Relaxed structures from a DFT study of CH3NHCH2 adsorbed on Cu(111)

They can include metastable forms and reference structures, such as a clean host or a free molecule. Learned potentials proposed many of the starting structures, and made any amorphous part.

A slab (C2Cu64H6N), relaxed in rev-vdW-DF2 with the first 32 atoms held:
73
Lattice="10.2041 0 0 -5.102 8.837 0 0 0 22.5" pbc="T T F"
Cu 1.276 0.736 6
Cu 3.826 0.736 6
Cu 6.378 0.736 6
Cu 8.929 0.736 6
Cu 0 2.946 6
Cu 2.551 2.946 6
Cu 5.102 2.946 6
Cu 7.653 2.946 6
Cu -1.276 5.155 6
Cu 1.275 5.155 6
Cu 3.826 5.155 6
Cu 6.378 5.155 6
Cu -2.551 7.364 6
Cu 0 7.364 6
Cu 2.551 7.364 6
Cu 5.102 7.364 6
Cu 0 0 8.083
Cu 2.551 0 8.083
Cu 5.102 0 8.083
Cu 7.653 0 8.083
Cu -1.276 2.209 8.083
Cu 1.275 2.209 8.083
Cu 3.826 2.209 8.083
Cu 6.378 2.209 8.083
Cu -2.551 4.418 8.083
Cu 0 4.418 8.083
Cu 2.551 4.418 8.083
Cu 5.102 4.418 8.083
Cu -3.827 6.628 8.083
Cu -1.276 6.628 8.083
Cu 1.276 6.628 8.083
Cu 3.826 6.628 8.083
Cu -0.036 1.49 10.139
Cu 2.521 1.488 10.146
Cu 5.074 1.487 10.149
Cu 7.624 1.488 10.141
Cu 1.245 3.699 10.136
Cu 3.798 3.702 10.15
Cu 6.348 3.698 10.145
Cu 2.524 5.917 10.134
Cu 5.073 5.913 10.139
Cu -3.855 8.12 10.141
Cu 3.79 8.12 10.145
Cu -1.306 3.723 10.174
Cu -2.56 5.902 10.176
Cu -0.045 5.918 10.191
Cu -1.293 8.113 10.155
Cu 1.22 8.109 10.182
Cu 1.234 0.764 12.208
Cu 3.792 0.784 12.192
Cu 6.349 0.771 12.206
Cu 8.892 0.755 12.211
Cu -0.019 2.942 12.187
Cu 7.605 2.947 12.201
Cu 2.521 2.963 12.215
Cu 5.065 2.971 12.216
Cu 1.296 5.157 12.156
Cu 3.801 5.179 12.213
Cu 6.318 5.171 12.188
Cu -2.615 7.415 12.175
Cu 2.526 7.384 12.203
Cu 5.064 7.389 12.207
Cu -1.324 5.127 12.323
Cu -0.046 7.408 12.349
C -0.666 6.965 14.227
N -0.992 5.527 14.32
H -0.132 5.001 14.51
H -1.55 7.542 14.533
H 0.179 7.244 14.877
H -2.957 5.671 15.056
H -2.174 4.091 15.315
C -2.013 5.178 15.326
H -1.708 5.504 16.335

A slab (C2Cu64H6N), relaxed in rev-vdW-DF2 with the first 32 atoms held:
73
Lattice="10.2041 0 0 -5.102 8.837 0 0 0 22.5" pbc="T T F"
Cu 1.276 0.736 6
Cu 3.826 0.736 6
Cu 6.378 0.736 6
Cu 8.929 0.736 6
Cu 0 2.946 6
Cu 2.551 2.946 6
Cu 5.102 2.946 6
Cu 7.653 2.946 6
Cu -1.276 5.155 6
Cu 1.275 5.155 6
Cu 3.826 5.155 6
Cu 6.378 5.155 6
Cu -2.551 7.364 6
Cu 0 7.364 6
Cu 2.551 7.364 6
Cu 5.102 7.364 6
Cu 0 0 8.083
Cu 2.551 0 8.083
Cu 5.102 0 8.083
Cu 7.653 0 8.083
Cu -1.276 2.209 8.083
Cu 1.275 2.209 8.083
Cu 3.826 2.209 8.083
Cu 6.378 2.209 8.083
Cu -2.551 4.418 8.083
Cu 0 4.418 8.083
Cu 2.551 4.418 8.083
Cu 5.102 4.418 8.083
Cu -3.827 6.628 8.083
Cu -1.276 6.628 8.083
Cu 1.276 6.628 8.083
Cu 3.826 6.628 8.083
Cu 2.524 1.484 10.136
Cu 7.616 1.488 10.145
Cu -1.311 3.7 10.146
Cu 1.243 3.701 10.137
Cu -2.582 5.907 10.138
Cu -0.031 5.914 10.138
Cu -3.856 8.117 10.141
Cu -1.305 8.121 10.143
Cu 1.239 8.118 10.141
Cu 3.793 8.115 10.143
Cu -0.033 1.489 10.15
Cu 5.065 1.518 10.177
Cu 3.807 3.71 10.196
Cu 6.332 3.689 10.154
Cu 2.538 5.893 10.176
Cu 5.052 5.896 10.176
Cu 1.23 0.747 12.216
Cu 3.776 0.741 12.2
Cu 6.341 0.747 12.205
Cu 8.889 0.755 12.212
Cu 2.466 2.925 12.156
Cu -0.047 2.963 12.217
Cu 7.632 2.954 12.19
Cu -1.308 5.177 12.209
Cu 1.208 5.17 12.185
Cu 6.382 5.187 12.165
Cu -2.587 7.383 12.211
Cu -0.043 7.386 12.209
Cu 2.499 7.405 12.197
Cu 5.072 7.406 12.188
Cu 3.765 5.214 12.333
Cu 5.076 2.958 12.353
C 4.946 3.648 14.249
N 3.926 4.717 14.329
H 3.012 4.291 14.519
H 5.91 4.058 14.579
H 4.688 2.783 14.882
H 5.128 6.282 15.058
C 4.199 5.763 15.332
H 3.379 6.495 15.323
H 4.309 5.33 16.341

A slab (C2Cu64H6N), relaxed in rev-vdW-DF2 with the first 32 atoms held:
73
Lattice="10.2041 0 0 -5.102 8.837 0 0 0 22.5" pbc="T T F"
Cu 1.276 0.736 6
Cu 3.826 0.736 6
Cu 6.378 0.736 6
Cu 8.929 0.736 6
Cu 0 2.946 6
Cu 2.551 2.946 6
Cu 5.102 2.946 6
Cu 7.653 2.946 6
Cu -1.276 5.155 6
Cu 1.275 5.155 6
Cu 3.826 5.155 6
Cu 6.378 5.155 6
Cu -2.551 7.364 6
Cu 0 7.364 6
Cu 2.551 7.364 6
Cu 5.102 7.364 6
Cu 0 0 8.083
Cu 2.551 0 8.083
Cu 5.102 0 8.083
Cu 7.653 0 8.083
Cu -1.276 2.209 8.083
Cu 1.275 2.209 8.083
Cu 3.826 2.209 8.083
Cu 6.378 2.209 8.083
Cu -2.551 4.418 8.083
Cu 0 4.418 8.083
Cu 2.551 4.418 8.083
Cu 5.102 4.418 8.083
Cu -3.827 6.628 8.083
Cu -1.276 6.628 8.083
Cu 1.276 6.628 8.083
Cu 3.826 6.628 8.083
Cu 5.071 1.497 10.137
Cu 7.623 1.495 10.138
Cu -1.31 3.705 10.131
Cu 6.34 3.703 10.144
Cu -2.585 5.91 10.139
Cu -0.03 5.905 10.147
Cu 5.072 5.908 10.142
Cu -1.306 8.121 10.143
Cu 1.246 8.118 10.148
Cu 3.795 8.115 10.145
Cu -0.014 1.483 10.168
Cu 2.503 1.494 10.189
Cu 1.268 3.687 10.168
Cu 3.775 3.691 10.173
Cu 2.52 5.903 10.152
Cu -3.859 8.142 10.18
Cu 3.837 0.739 12.171
Cu 6.352 0.757 12.209
Cu 8.865 0.751 12.186
Cu -0.075 3.003 12.155
Cu 5.089 2.973 12.195
Cu 7.614 2.97 12.206
Cu -1.316 5.181 12.211
Cu 1.24 5.185 12.204
Cu 3.797 5.187 12.206
Cu 6.343 5.177 12.21
Cu -2.572 7.363 12.189
Cu -0.029 7.379 12.213
Cu 2.512 7.383 12.216
Cu 5.052 7.366 12.204
Cu 1.216 0.718 12.324
Cu 2.542 2.967 12.357
C 2.387 2.264 14.246
N 1.338 1.227 14.322
H 0.435 1.68 14.501
H 3.338 1.822 14.574
H 2.159 3.133 14.885
H -2.617 8.471 15.076
C 1.564 0.176 15.332
H -4.376 8.303 15.308
H 1.667 0.608 16.343

A slab (C2Cu64H6N), relaxed in rev-vdW-DF2 with the first 32 atoms held:
73
Lattice="10.2041 0 0 -5.102 8.837 0 0 0 22.5" pbc="T T F"
Cu 1.276 0.736 6
Cu 3.826 0.736 6
Cu 6.378 0.736 6
Cu 8.929 0.736 6
Cu 0 2.946 6
Cu 2.551 2.946 6
Cu 5.102 2.946 6
Cu 7.653 2.946 6
Cu -1.276 5.155 6
Cu 1.275 5.155 6
Cu 3.826 5.155 6
Cu 6.378 5.155 6
Cu -2.551 7.364 6
Cu 0 7.364 6
Cu 2.551 7.364 6
Cu 5.102 7.364 6
Cu 0 0 8.083
Cu 2.551 0 8.083
Cu 5.102 0 8.083
Cu 7.653 0 8.083
Cu -1.276 2.209 8.083
Cu 1.275 2.209 8.083
Cu 3.826 2.209 8.083
Cu 6.378 2.209 8.083
Cu -2.551 4.418 8.083
Cu 0 4.418 8.083
Cu 2.551 4.418 8.083
Cu 5.102 4.418 8.083
Cu -3.827 6.628 8.083
Cu -1.276 6.628 8.083
Cu 1.276 6.628 8.083
Cu 3.826 6.628 8.083
Cu -0.032 1.49 10.149
Cu 2.519 1.492 10.15
Cu 5.071 1.492 10.147
Cu 7.617 1.493 10.145
Cu -1.308 3.702 10.145
Cu 3.796 3.699 10.141
Cu -0.035 5.912 10.15
Cu 2.52 5.913 10.143
Cu -3.858 8.119 10.144
Cu 1.241 8.12 10.148
Cu 3.795 8.117 10.146
Cu 1.245 3.701 10.151
Cu 6.343 3.721 10.171
Cu -2.598 5.903 10.168
Cu 5.089 5.901 10.172
Cu -1.311 8.116 10.152
Cu 1.241 0.765 12.211
Cu 3.789 0.757 12.219
Cu 6.338 0.759 12.213
Cu 8.889 0.763 12.209
Cu -0.033 2.967 12.212
Cu 2.514 2.968 12.219
Cu 5.054 2.96 12.197
Cu 7.623 2.957 12.189
Cu -1.301 5.177 12.196
Cu 1.24 5.179 12.214
Cu 3.779 5.17 12.18
Cu -2.589 7.394 12.205
Cu -0.038 7.388 12.215
Cu 2.51 7.385 12.205
Cu 5.062 7.404 12.195
Cu 6.356 5.182 12.432
H 4.759 7.276 14.373
C 6.526 5.069 14.575
H 6.747 4.002 14.663
H -2.824 5.71 14.809
H 4.576 4.813 15.098
N 5.37 5.44 15.238
C 5.022 6.826 15.373
H 5.873 7.395 15.773
H 4.153 6.94 16.033

A slab (C2Cu64H6N), relaxed in rev-vdW-DF2 with the first 32 atoms held:
73
Lattice="10.2041 0 0 -5.102 8.837 0 0 0 22.5" pbc="T T F"
Cu 1.276 0.736 6
Cu 3.826 0.736 6
Cu 6.378 0.736 6
Cu 8.929 0.736 6
Cu 0 2.946 6
Cu 2.551 2.946 6
Cu 5.102 2.946 6
Cu 7.653 2.946 6
Cu -1.276 5.155 6
Cu 1.275 5.155 6
Cu 3.826 5.155 6
Cu 6.378 5.155 6
Cu -2.551 7.364 6
Cu 0 7.364 6
Cu 2.551 7.364 6
Cu 5.102 7.364 6
Cu 0 0 8.083
Cu 2.551 0 8.083
Cu 5.102 0 8.083
Cu 7.653 0 8.083
Cu -1.276 2.209 8.083
Cu 1.275 2.209 8.083
Cu 3.826 2.209 8.083
Cu 6.378 2.209 8.083
Cu -2.551 4.418 8.083
Cu 0 4.418 8.083
Cu 2.551 4.418 8.083
Cu 5.102 4.418 8.083
Cu -3.827 6.628 8.083
Cu -1.276 6.628 8.083
Cu 1.276 6.628 8.083
Cu 3.826 6.628 8.083
Cu -0.03 1.488 10.146
Cu 2.523 1.487 10.149
Cu 5.073 1.488 10.141
Cu 7.617 1.49 10.139
Cu -1.307 3.699 10.136
Cu 1.246 3.703 10.15
Cu 3.797 3.698 10.145
Cu -0.027 5.917 10.134
Cu 2.521 5.913 10.139
Cu 1.238 8.12 10.145
Cu 3.798 8.12 10.141
Cu 6.347 3.723 10.174
Cu -2.596 5.918 10.191
Cu 5.093 5.902 10.176
Cu -3.844 8.113 10.155
Cu -1.332 8.109 10.182
Cu 1.241 0.784 12.192
Cu 3.798 0.771 12.207
Cu 6.341 0.755 12.211
Cu 8.887 0.764 12.208
Cu 5.054 2.947 12.201
Cu 7.634 2.943 12.187
Cu -0.03 2.963 12.215
Cu 2.514 2.971 12.216
Cu -1.255 5.157 12.157
Cu 1.249 5.179 12.213
Cu 3.767 5.172 12.188
Cu -0.026 7.384 12.203
Cu 2.513 7.39 12.207
Cu 5.037 7.415 12.174
Cu 6.328 5.127 12.322
Cu -2.598 7.408 12.349
C -3.221 6.966 14.226
N 6.654 5.53 14.321
H -2.692 5.002 14.516
H -4.104 7.545 14.532
H -2.376 7.245 14.877
H 4.686 5.681 15.047
H 5.462 4.099 15.312
C 5.627 5.185 15.323
H 5.928 5.513 16.332
